Relaxed point defects in ZnSn2O5 (Cmcm)

Each is one defect in a periodic cell, named by the atoms that it adds and removes. Nearby atoms may have rearranged, and its site needn't be the most stable one. Unless it was free, the lattice is the bulk crystal's, which may come from another functional.

Ir in place of one Sn atom (IrO50Sn19Zn10, charge -1), loosely relaxed in r2SCAN:
80
Lattice="0 0 -10.2799 0 10.3261 0 9.842 5.1631 0" pbc="T T T"
O 9.84 8.388 -9.831
O 1.943 8.355 -9.729
O 7.901 13.525 -9.743
Sn 5.913 3.722 -9.562
Sn 1.952 3.763 -9.596
Sn 3.93 8.884 -9.561
Sn 7.889 8.93 -9.597
Sn 0.001 8.955 -9.634
O 3.918 3.162 -9.517
O 5.925 8.327 -9.526
O 9.831 5.737 -9.181
O 1.86 5.712 -9.121
O 5.99 5.668 -9.095
O 3.853 10.83 -9.095
O 7.988 10.878 -9.122
Zn 9.832 7.032 -7.751
O 1.802 2.877 -7.709
Zn 1.888 7.031 -7.686
Zn 5.936 7.041 -7.703
O 3.842 7.943 -7.721
O 8.028 8.047 -7.709
Zn 3.904 12.205 -7.704
Zn 7.959 12.198 -7.689
O 6.023 13.112 -7.72
O 9.84 13.255 -7.71
O 0.019 0.641 -6.286
O 5.975 5.64 -6.338
O 1.821 5.681 -6.285
O 3.889 10.797 -6.344
O 8.013 10.853 -6.286
O 3.923 3.142 -5.932
Sn 5.914 3.702 -5.858
O 5.924 8.303 -5.912
Sn 3.932 8.86 -5.859
Sn 1.953 3.733 -5.796
Sn 7.889 8.906 -5.794
Sn 0.005 9.026 -5.784
O 1.941 8.325 -5.725
O 7.907 13.502 -5.702
O 9.84 8.5 -5.452
O 3.961 7.086 -4.676
O 5.881 12.258 -4.667
Ir 0.001 1.519 -4.459
O 2.014 1.979 -4.485
Sn 5.912 6.52 -4.475
O 7.837 7.132 -4.485
Sn 3.933 11.678 -4.478
Sn 1.98 6.575 -4.439
Sn 7.865 11.743 -4.437
O 0.003 7.172 -4.32
O 2.196 4.647 -3.961
O 5.815 4.577 -4
O 4.022 9.734 -4.002
O 7.653 9.815 -3.956
O 0.023 9.872 -3.954
O 4.023 2.256 -2.564
O 0.001 2.473 -2.566
Zn 1.971 3.27 -2.596
Zn 5.849 3.281 -2.566
O 5.815 7.424 -2.568
O 2.134 7.48 -2.568
Zn 3.986 8.444 -2.564
Zn 7.88 8.437 -2.591
O 7.712 12.653 -2.566
Zn 9.828 13.637 -2.61
O 2.082 4.634 -1.173
O 0.009 9.819 -1.21
O 7.757 9.804 -1.172
O 5.817 4.599 -1.14
O 4.014 9.762 -1.139
Sn 9.84 6.613 -0.783
O 0.002 7.163 -0.768
Sn 5.902 6.545 -0.672
Sn 1.979 6.578 -0.706
O 7.84 7.158 -0.656
Sn 3.936 11.709 -0.671
Sn 7.865 11.747 -0.704
O 1.998 1.992 -0.648
O 3.956 7.108 -0.479
O 5.884 12.27 -0.477

Ir in place of one Sn atom (IrO50Sn19Zn10, charge +1, atomic moments summing to 1.9 μB), loosely relaxed in r2SCAN:
80
Lattice="0 0 -10.2799 0 10.3261 0 9.842 5.1631 0" pbc="T T T"
O 0.001 3.173 -9.664
O 3.924 3.169 -9.659
O 5.922 8.331 -9.66
Sn 1.965 3.763 -9.595
Sn 5.891 3.751 -9.588
O 1.981 8.341 -9.646
Sn 0.001 8.912 -9.604
Sn 3.954 8.916 -9.589
Sn 7.88 8.925 -9.596
O 7.864 13.502 -9.647
O 0.002 0.527 -9.137
O 2.002 5.699 -9.101
O 5.926 5.693 -9.117
O 3.921 10.858 -9.118
O 7.842 10.861 -9.103
Zn 0.002 1.916 -7.782
O 1.944 2.85 -7.703
Zn 5.916 7.024 -7.709
Zn 1.98 7.063 -7.712
O 0 8.036 -7.702
O 3.966 7.995 -7.701
O 7.903 8.012 -7.703
Zn 3.926 12.19 -7.71
Zn 7.86 12.221 -7.712
O 5.883 13.157 -7.699
O 1.909 5.719 -6.296
O 5.907 5.669 -6.304
O 9.839 5.763 -6.293
O 3.935 10.834 -6.307
O 7.936 10.88 -6.294
Sn 5.89 3.725 -5.821
Sn 1.966 3.775 -5.844
Sn 0.001 8.918 -5.834
Sn 3.955 8.889 -5.823
Sn 7.878 8.937 -5.844
O 3.903 3.142 -5.723
O 0 3.214 -5.668
O 5.942 8.303 -5.724
O 1.967 8.358 -5.736
O 7.878 13.521 -5.732
O 1.893 1.855 -4.59
O 7.949 7.017 -4.582
Ir 0.001 1.442 -4.545
O 3.937 7.126 -4.53
O 5.906 12.286 -4.53
Sn 5.902 6.538 -4.447
Sn 1.968 6.571 -4.429
O 0.001 7.228 -4.447
Sn 3.939 11.703 -4.448
Sn 7.876 11.734 -4.428
O 1.985 4.606 -3.976
O 5.879 4.601 -3.966
O 3.964 9.766 -3.968
O 7.856 9.769 -3.975
O 0.006 9.929 -3.975
O 0 2.341 -2.638
O 3.881 2.307 -2.6
Zn 5.886 3.267 -2.551
O 1.974 7.492 -2.564
O 5.955 7.47 -2.6
Zn 0.006 8.434 -2.583
Zn 3.96 8.432 -2.554
O 7.869 12.657 -2.564
Zn 1.932 3.293 -2.546
Zn 7.908 8.454 -2.547
O 5.893 4.632 -1.166
O 1.954 4.653 -1.163
O 0.001 9.778 -1.195
O 3.948 9.797 -1.167
O 7.89 9.816 -1.165
Sn 0.001 1.398 -0.738
Sn 1.979 6.59 -0.677
Sn 5.922 6.572 -0.698
Sn 3.921 11.736 -0.699
Sn 7.867 11.753 -0.678
O 1.954 2.002 -0.646
O 0.002 7.149 -0.597
O 3.955 7.162 -0.646
O 7.889 7.163 -0.648
O 5.888 12.324 -0.647

Ir in place of one Sn atom (IrO50Sn19Zn10, charge +3), loosely relaxed in r2SCAN:
80
Lattice="0 0 -10.2799 0 10.3261 0 9.842 5.1631 0" pbc="T T T"
O 3.911 3.167 -9.702
O 1.998 8.341 -9.658
O 5.924 8.319 -9.655
O 0.005 3.164 -9.645
Sn 1.963 3.769 -9.604
Sn 5.876 3.754 -9.589
Sn 0.002 8.897 -9.595
Sn 3.965 8.927 -9.598
Sn 7.882 8.919 -9.594
O 7.85 13.482 -9.582
O 0.027 0.515 -9.133
O 2.048 5.698 -9.096
O 5.911 5.695 -9.125
O 7.818 10.847 -9.084
O 3.905 10.866 -9.134
Zn 0.016 1.909 -7.795
O 1.971 2.848 -7.706
Zn 5.893 7.024 -7.728
Zn 2.012 7.069 -7.727
O 0.049 8.001 -7.715
O 3.965 8.018 -7.684
O 7.896 7.989 -7.707
Zn 3.925 12.18 -7.728
Zn 7.83 12.229 -7.717
O 5.821 13.165 -7.687
O 1.941 5.749 -6.282
O 5.913 5.697 -6.293
O 9.835 5.721 -6.289
O 3.885 10.866 -6.285
O 7.915 10.891 -6.291
Sn 1.962 3.806 -5.885
Sn 0.004 8.854 -5.868
Sn 7.888 8.949 -5.892
Sn 5.888 3.739 -5.823
Sn 3.953 8.908 -5.81
O 7.877 13.508 -5.785
O 0.009 3.167 -5.708
O 5.958 8.309 -5.673
O 1.97 8.371 -5.69
O 3.881 3.163 -5.633
O 1.793 1.801 -4.595
O 8.049 6.978 -4.601
Ir 0.002 1.378 -4.55
O 3.923 7.147 -4.47
O 5.93 12.305 -4.507
O 9.833 12.393 -4.456
Sn 1.957 6.575 -4.402
Sn 5.868 6.551 -4.435
Sn 3.983 11.723 -4.429
Sn 7.883 11.721 -4.414
O 1.905 4.578 -3.989
O 5.953 4.615 -3.966
O 7.927 9.73 -4
O 3.959 9.788 -3.957
O 9.835 15.094 -3.974
O 9.832 7.445 -2.684
O 3.842 2.329 -2.62
O 1.931 7.499 -2.555
O 6.019 7.48 -2.62
O 7.892 12.641 -2.557
Zn 1.937 3.32 -2.522
Zn 5.944 3.28 -2.545
Zn 3.929 8.442 -2.548
Zn 7.905 8.479 -2.527
Zn 9.827 13.553 -2.541
O 5.919 4.641 -1.167
O 1.93 4.678 -1.167
O 3.964 9.811 -1.176
O 7.884 9.826 -1.159
O 9.802 14.926 -1.19
Sn 0 1.377 -0.731
O 1.935 2.031 -0.718
Sn 1.984 6.608 -0.666
Sn 5.927 6.579 -0.708
O 3.965 7.184 -0.704
O 7.905 7.19 -0.678
Sn 3.918 11.748 -0.716
Sn 7.859 11.756 -0.653
O 5.888 12.345 -0.682
O 9.836 12.305 -0.561

Ir in place of one Sn atom (IrO50Sn19Zn10, charge -3), loosely relaxed in r2SCAN:
80
Lattice="0 0 -10.2799 0 10.3261 0 9.842 5.1631 0" pbc="T T T"
O 0 3.239 -9.867
O 1.939 8.364 -9.753
O 7.905 13.529 -9.759
Sn 1.951 3.763 -9.585
Sn 3.932 8.867 -9.551
Sn 7.893 8.93 -9.591
Sn 0 8.959 -9.634
O 3.914 3.159 -9.476
Sn 5.914 3.705 -9.549
O 5.933 8.32 -9.487
O 9.834 5.745 -9.187
O 1.814 5.715 -9.12
O 6.03 5.657 -9.09
O 3.831 10.818 -9.089
O 8.023 10.881 -9.123
O 1.776 2.864 -7.697
Zn 1.867 7.028 -7.677
Zn 5.948 7.039 -7.706
Zn 9.834 7.016 -7.749
O 3.814 7.908 -7.717
O 8.058 8.037 -7.7
Zn 3.897 12.202 -7.706
Zn 7.974 12.19 -7.677
O 6.042 13.075 -7.714
O 9.839 13.249 -7.705
O 5.977 5.627 -6.346
O 1.793 5.674 -6.279
O 9.814 5.809 -6.277
O 3.853 10.788 -6.349
O 8.046 10.842 -6.276
O 3.919 3.134 -5.947
Sn 5.914 3.683 -5.866
O 5.924 8.297 -5.94
Sn 3.928 8.846 -5.869
Sn 1.951 3.728 -5.79
Sn 7.889 8.895 -5.788
Sn 0 9.033 -5.773
O 1.931 8.323 -5.712
O 7.912 13.493 -5.693
O 9.84 8.525 -5.381
O 3.959 7.065 -4.701
O 5.88 12.226 -4.703
O 2.015 1.963 -4.482
Sn 5.904 6.501 -4.479
O 7.827 7.123 -4.476
Sn 3.936 11.664 -4.479
Ir 0.002 1.525 -4.446
Sn 1.98 6.565 -4.43
Sn 7.862 11.731 -4.426
O 0.002 7.147 -4.271
O 2.237 4.637 -3.955
O 5.81 4.556 -4.005
O 4.031 9.718 -4.008
O 7.611 9.801 -3.951
O 0.025 9.865 -3.938
O 4.036 2.247 -2.57
O 0.011 2.499 -2.574
Zn 1.988 3.267 -2.588
Zn 5.837 3.273 -2.563
O 5.8 7.408 -2.573
O 2.17 7.491 -2.57
Zn 4.005 8.435 -2.567
Zn 7.862 8.424 -2.589
Zn 0.016 8.458 -2.601
O 7.672 12.657 -2.57
O 2.123 4.627 -1.166
O 0.005 9.822 -1.215
O 7.73 9.793 -1.171
O 5.797 4.579 -1.133
O 4.046 9.74 -1.136
Sn 0.003 1.455 -0.795
O 0.003 7.151 -0.826
O 2.005 1.982 -0.659
Sn 5.905 6.526 -0.671
Sn 1.982 6.576 -0.709
O 7.843 7.148 -0.683
Sn 3.942 11.688 -0.67
Sn 7.864 11.742 -0.712
O 3.962 7.077 -0.442
O 5.883 12.243 -0.445

Ir in place of one Sn atom (IrO50Sn19Zn10, atomic moments summing to 0.9 μB), loosely relaxed in r2SCAN:
80
Lattice="0 0 -10.2799 0 10.3261 0 9.842 5.1631 0" pbc="T T T"
O 0.001 3.211 -9.829
O 1.949 8.354 -9.716
O 7.897 13.52 -9.729
Sn 5.908 3.724 -9.562
Sn 1.955 3.764 -9.595
Sn 0.002 8.943 -9.636
Sn 3.94 8.887 -9.562
Sn 7.892 8.93 -9.599
O 3.915 3.156 -9.525
O 5.934 8.319 -9.536
O -0.001 0.561 -9.173
O 1.871 5.709 -9.116
O 5.997 5.669 -9.095
O 3.858 10.831 -9.093
O 7.974 10.874 -9.118
Zn 9.837 7.034 -7.761
O 1.813 2.867 -7.709
Zn 1.91 7.034 -7.693
Zn 5.935 7.034 -7.702
O 3.862 7.952 -7.711
O 8.027 8.036 -7.709
Zn 3.909 12.198 -7.701
Zn 7.933 12.196 -7.694
O 5.999 13.12 -7.709
O 9.838 13.243 -7.709
O 5.986 5.642 -6.324
O 1.824 5.691 -6.284
O 9.835 5.78 -6.275
O 3.864 10.804 -6.326
O 8.017 10.857 -6.284
O 3.91 3.125 -5.878
O 5.937 8.288 -5.87
Sn 1.955 3.746 -5.817
Sn 5.909 3.699 -5.847
Sn 3.939 8.861 -5.85
Sn 7.89 8.912 -5.814
Sn 0.002 8.96 -5.799
O 1.944 8.331 -5.717
O 7.902 13.501 -5.697
O 0 3.277 -5.505
O 3.958 7.083 -4.667
O 5.885 12.248 -4.661
Ir 0.002 1.478 -4.501
O 1.96 1.936 -4.517
Sn 5.91 6.518 -4.466
O 7.886 7.099 -4.505
Sn 3.934 11.681 -4.467
Sn 1.984 6.567 -4.43
Sn 7.862 11.732 -4.429
O 0.003 7.191 -4.335
O 2.143 4.62 -3.965
O 5.827 4.577 -3.99
O 4.009 9.738 -3.994
O 7.707 9.787 -3.962
O 0.017 9.884 -3.976
O 4 2.262 -2.582
O 0.01 2.408 -2.61
Zn 1.971 3.282 -2.562
Zn 5.853 3.279 -2.555
O 5.841 7.429 -2.583
O 2.125 7.481 -2.57
Zn 3.989 8.442 -2.558
Zn 7.879 8.441 -2.564
O 7.726 12.651 -2.57
Zn 9.832 13.628 -2.605
O 2.074 4.646 -1.165
O 0.004 9.812 -1.217
O 7.775 9.812 -1.169
O 5.821 4.604 -1.14
O 4.016 9.765 -1.141
Sn 0.003 1.436 -0.774
O 0.003 7.167 -0.756
O 1.995 1.997 -0.67
Sn 5.908 6.546 -0.672
Sn 1.983 6.588 -0.697
O 7.852 7.163 -0.683
Sn 3.936 11.707 -0.671
Sn 7.863 11.753 -0.698
O 3.963 7.118 -0.494
O 5.881 12.281 -0.498

Ir in place of one Sn atom (IrO50Sn19Zn10, charge +2, atomic moments summing to 2.8 μB), loosely relaxed in r2SCAN:
80
Lattice="0 0 -10.2799 0 10.3261 0 9.842 5.1631 0" pbc="T T T"
O 0.002 3.169 -9.773
O 1.966 8.345 -9.69
O 7.878 13.508 -9.688
O 3.9 3.138 -9.561
Sn 5.89 3.729 -9.574
Sn 1.952 3.767 -9.59
O 5.944 8.302 -9.562
Sn 0.001 8.91 -9.637
Sn 3.954 8.892 -9.575
Sn 7.893 8.93 -9.589
O 0.004 0.524 -9.169
O 1.933 5.701 -9.095
O 6.006 5.668 -9.108
O 3.837 10.83 -9.111
O 7.91 10.864 -9.095
Zn 9.84 7.038 -7.807
O 1.822 2.867 -7.69
Zn 1.939 7.05 -7.705
Zn 5.873 7.021 -7.721
O 3.895 7.966 -7.699
O 8.024 8.032 -7.691
O 0.003 8.069 -7.711
Zn 3.967 12.183 -7.722
Zn 7.904 12.213 -7.704
O 5.951 13.129 -7.698
O 0.003 0.636 -6.254
O 1.816 5.727 -6.27
O 5.917 5.658 -6.325
O 3.923 10.822 -6.327
O 8.032 10.889 -6.271
O 3.906 3.125 -5.8
Sn 5.905 3.716 -5.839
Sn 1.98 3.781 -5.849
O 5.937 8.288 -5.803
Sn 0.002 8.946 -5.844
Sn 3.939 8.881 -5.839
Sn 7.864 8.943 -5.849
O 1.937 8.386 -5.695
O 7.908 13.549 -5.694
O 0.001 3.212 -5.504
O 1.914 1.883 -4.576
O 7.928 7.043 -4.578
O 3.928 7.115 -4.601
O 5.916 12.274 -4.606
Ir 0.001 1.506 -4.487
Sn 5.88 6.524 -4.473
Sn 3.964 11.687 -4.474
Sn 1.963 6.582 -4.413
O 0.001 7.284 -4.351
Sn 7.882 11.743 -4.415
O 2.037 4.604 -3.976
O 5.863 4.592 -3.982
O 3.98 9.756 -3.983
O 7.805 9.767 -3.976
O 0.003 10.026 -3.96
O 9.839 7.452 -2.698
O 3.951 2.284 -2.61
Zn 5.89 3.275 -2.554
O 5.893 7.448 -2.609
O 2.045 7.497 -2.554
Zn -0.001 8.4 -2.553
Zn 3.958 8.44 -2.557
O 7.796 12.657 -2.555
Zn 2.133 3.326 -2.535
Zn 7.71 8.49 -2.534
O 5.807 4.61 -1.153
O 2.02 4.658 -1.156
O 4.037 9.774 -1.154
O 7.826 9.822 -1.156
O 9.84 14.963 -1.235
Sn 0 1.414 -0.748
O 1.968 2.014 -0.729
Sn 5.916 6.544 -0.681
Sn 1.989 6.591 -0.67
O 0.001 7.159 -0.682
O 7.874 7.177 -0.724
Sn 3.927 11.708 -0.683
Sn 7.855 11.755 -0.67
O 3.97 7.143 -0.566
O 5.873 12.306 -0.565
